Relaxed crystal structures

Ta2WRe (Cmmm), relaxed in r2SCAN:
{"group": "Cmmm", "cell": {"a": 3.203, "b": 4.581, "c": 8.957}, "sites": [["Re", "2a", 0, 0, 0], ["Ta", "4l", 0, 0.5, 0.2458], ["W", "2d", 0, 0, 0.5]]}

Ta2NbRe2 (I4/mmm), relaxed in r2SCAN:
{"group": "I4/mmm", "cell": {"a": 3.196, "c": 16.195}, "sites": [["Nb", "2a", 0, 0, 0], ["Ta", "4e", 0, 0, 0.1954], ["Re", "4e", 0, 0, 0.4009]]}

Ta2VRe2 (I4/mmm), relaxed in r2SCAN:
{"group": "I4/mmm", "cell": {"a": 3.128, "c": 15.916}, "sites": [["V", "2a", 0, 0, 0], ["Ta", "4e", 0, 0, 0.1937], ["Re", "4e", 0, 0, 0.4064]]}

Ta3WOs (I4mm), relaxed in r2SCAN:
{"group": "I4mm", "cell": {"a": 3.201, "c": 16.249}, "sites": [["Ta", "2a", 0, 0, 0], ["Ta", "2a", 0, 0, 0.1967], ["W", "2a", 0, 0, 0.4017], ["Os", "2a", 0, 0, 0.5999], ["Ta", "2a", 0, 0, 0.8042]]}

Ta2Nb2Re3 (I4/mmm), relaxed in PBEsol:
{"group": "I4/mmm", "cell": {"a": 3.177, "c": 22.431}, "sites": [["Re", "2a", 0, 0, 0], ["Re", "4e", 0, 0, 0.1418], ["Ta", "4e", 0, 0, 0.2891], ["Nb", "4e", 0, 0, 0.4296]]}

TiTa2Re2 (I4/mmm), relaxed in PBEsol:
{"group": "I4/mmm", "cell": {"a": 3.153, "c": 15.872}, "sites": [["Ti", "2a", 0, 0, 0], ["Ta", "4e", 0, 0, 0.1936], ["Re", "4e", 0, 0, 0.402]]}

TiTa5Re4 (P4/mmm), relaxed in r2SCAN:
{"group": "P4/mmm", "cell": {"a": 3.183, "c": 16.052}, "sites": [["Ti", "1a", 0, 0, 0], ["Re", "2h", 0.5, 0.5, 0.0978], ["Ta", "2g", 0, 0, 0.192], ["Ta", "2h", 0.5, 0.5, 0.3032], ["Re", "2g", 0, 0, 0.4003], ["Ta", "1d", 0.5, 0.5, 0.5]]}

Ta5NbRe4 (P4/mmm), relaxed in r2SCAN:
{"group": "P4/mmm", "cell": {"a": 3.195, "c": 16.188}, "sites": [["Nb", "1a", 0, 0, 0], ["Re", "2h", 0.5, 0.5, 0.0992], ["Ta", "2g", 0, 0, 0.1955], ["Ta", "2h", 0.5, 0.5, 0.3048], ["Re", "2g", 0, 0, 0.4012], ["Ta", "1d", 0.5, 0.5, 0.5]]}

TaNbRe (I4mm), relaxed in PBEsol:
{"group": "I4mm", "cell": {"a": 3.187, "c": 9.718}, "sites": [["Re", "2a", 0, 0, 0], ["Nb", "2a", 0, 0, 0.3386], ["Ta", "2a", 0, 0, 0.6612]]}

Ta4NbRe3 (P4/mmm), relaxed in PBEsol:
{"group": "P4/mmm", "cell": {"a": 3.181, "c": 12.921}, "sites": [["Nb", "1a", 0, 0, 0], ["Re", "2h", 0.5, 0.5, 0.1232], ["Ta", "2g", 0, 0, 0.2437], ["Ta", "2h", 0.5, 0.5, 0.3785], ["Re", "1b", 0, 0, 0.5]]}

Ta5VRe4 (P4/mmm), relaxed in PBEsol:
{"group": "P4/mmm", "cell": {"a": 3.148, "c": 15.948}, "sites": [["V", "1a", 0, 0, 0], ["Re", "2h", 0.5, 0.5, 0.0926], ["Ta", "2g", 0, 0, 0.1909], ["Ta", "2h", 0.5, 0.5, 0.3011], ["Re", "2g", 0, 0, 0.3995], ["Ta", "1d", 0.5, 0.5, 0.5]]}

Ta5VRe4 (P4/mmm), relaxed in r2SCAN:
{"group": "P4/mmm", "cell": {"a": 3.163, "c": 16.039}, "sites": [["V", "1a", 0, 0, 0], ["Re", "2h", 0.5, 0.5, 0.0926], ["Ta", "2g", 0, 0, 0.1907], ["Ta", "2h", 0.5, 0.5, 0.3016], ["Re", "2g", 0, 0, 0.3997], ["Ta", "1d", 0.5, 0.5, 0.5]]}

Ta2VRe2 (I4mm), relaxed in r2SCAN:
{"group": "I4mm", "cell": {"a": 3.142, "c": 15.793}, "sites": [["Ta", "2a", 0, 0, 0], ["V", "2a", 0, 0, 0.194], ["Re", "2a", 0, 0, 0.3982], ["Re", "2a", 0, 0, 0.6031], ["Ta", "2a", 0, 0, 0.7978]]}

TaV2Re2 (I4/mmm), no spin, relaxed in r2SCAN:
{"group": "I4/mmm", "cell": {"a": 3.083, "c": 15.432}, "sites": [["Ta", "2a", 0, 0, 0], ["V", "4e", 0, 0, 0.2005], ["Re", "4e", 0, 0, 0.3931]]}

Ta2VRe2 (P4/mmm), relaxed in r2SCAN:
{"group": "P4/mmm", "cell": {"a": 3.143, "c": 15.779}, "sites": [["Ta", "1a", 0, 0, 0], ["Re", "2h", 0.5, 0.5, 0.1028], ["V", "2g", 0, 0, 0.1938], ["Ta", "2h", 0.5, 0.5, 0.2976], ["Re", "2g", 0, 0, 0.3978], ["Ta", "1d", 0.5, 0.5, 0.5]]}

Ta2VRe2 (Cmcm), relaxed in r2SCAN:
{"group": "Cmcm", "cell": {"a": 4.435, "b": 15.816, "c": 4.455}, "sites": [["V", "4c", 0, 0.0524, 0.25], ["Ta", "4c", 0, 0.2493, 0.25], ["Ta", "4c", 0, 0.448, 0.25], ["Re", "4c", 0, 0.6474, 0.25], ["Re", "4c", 0, 0.8521, 0.25]]}
